Relaxed structures from a DFT study of the gas-phase addition WOCl4 + H2 → WH(OH)Cl4

They can include metastable forms and fragments. Learned potentials proposed many of the starting structures.

A free molecule (4 Cl, 2 H, 1 O and 1 W atoms, singlet), relaxed in ωB97X-D3(BJ):
8
pbc="F F F"
W -0.221 -0.239 -0.129
Cl -1.399 -2.159 0.208
Cl 1.093 1.774 -0.3
Cl -2.156 0.909 0.042
Cl 1.196 -1.405 -1.441
H -0.305 0.565 -1.577
O 0.6 -0.102 1.519
H 1.192 0.657 1.679
